Relaxed point defects in Pd5NiMn2 (Cmmm)

Each is one defect in a periodic cell, named by the atoms that it adds and removes. Nearby atoms may have rearranged, and its site needn't be the most stable one. Unless it was free, the lattice is the bulk crystal's, which may come from another functional.

One Mn vacancy (Mn15Ni8Pd40, net moment 79.3 μB), relaxed in r2SCAN:
63
Lattice="0 7.5489 -7.7385 -7.8453 -7.5489 0 -15.6907 -15.0978 15.4769" pbc="T T T"
Pd -7.841 0 -7.711
Mn -2.01 3.747 -5.804
Pd -9.803 -1.906 -3.88
Pd -5.879 -1.841 -3.885
Pd -7.841 0 -3.896
Pd -5.879 1.841 -3.885
Pd -3.931 3.749 -3.885
Ni -3.906 0 -3.822
Pd -7.844 -5.539 -1.931
Mn -9.85 -3.774 -1.935
Pd -7.844 -2.009 -1.939
Pd -3.924 -1.77 -1.917
Mn -5.923 0 -1.921
Pd -3.924 1.77 -1.917
Ni -11.769 -7.549 0.012
Pd -9.803 -5.643 0.011
Ni -7.839 -3.776 0.003
Pd -5.888 -1.899 0.005
Pd -7.842 0 -0.002
Pd -11.77 -9.325 1.935
Mn -13.76 -7.549 1.935
Mn -9.781 -7.549 1.935
Pd -11.77 -5.772 1.935
Pd -7.834 -5.536 1.935
Mn -5.843 -3.79 1.935
Mn -9.855 -3.747 1.935
Pd -7.847 -2.008 1.935
Pd -13.733 -9.448 3.864
Pd -15.687 -7.549 3.871
Ni -11.769 -7.549 3.857
Pd -9.803 -5.643 3.859
Ni -7.839 -3.776 3.866
Pd -15.689 -13.088 5.8
Mn -17.695 -11.323 5.804
Mn -13.688 -11.323 5.804
Pd -15.689 -9.558 5.808
Pd -11.769 -9.319 5.787
Mn -13.769 -7.549 5.79
Mn -9.754 -7.549 5.766
Pd -11.769 -5.779 5.787
Pd -17.659 -13.227 7.734
Pd -13.733 -13.199 7.744
Ni -15.684 -11.321 7.742
Pd -17.648 -9.455 7.749
Pd -9.814 -9.419 7.734
Ni -11.752 -7.549 7.691
Pd -21.569 -13.257 7.754
Pd -19.622 -11.348 7.754
Pd -11.776 -11.298 7.754
Pd -13.724 -9.39 7.754
Pd -19.653 -16.768 9.673
Mn -17.597 -15.098 9.673
Pd -19.653 -13.428 9.673
Pd -15.692 -13.09 9.673
Mn -13.688 -11.308 9.673
Pd -15.68 -9.562 9.673
Pd -19.622 -18.847 11.592
Pd -17.659 -16.968 11.612
Pd -17.659 -13.227 11.612
Pd -13.733 -13.199 11.602
Ni -15.684 -11.321 11.605
Mn -21.533 -18.872 13.542
Mn -17.599 -15.098 13.58
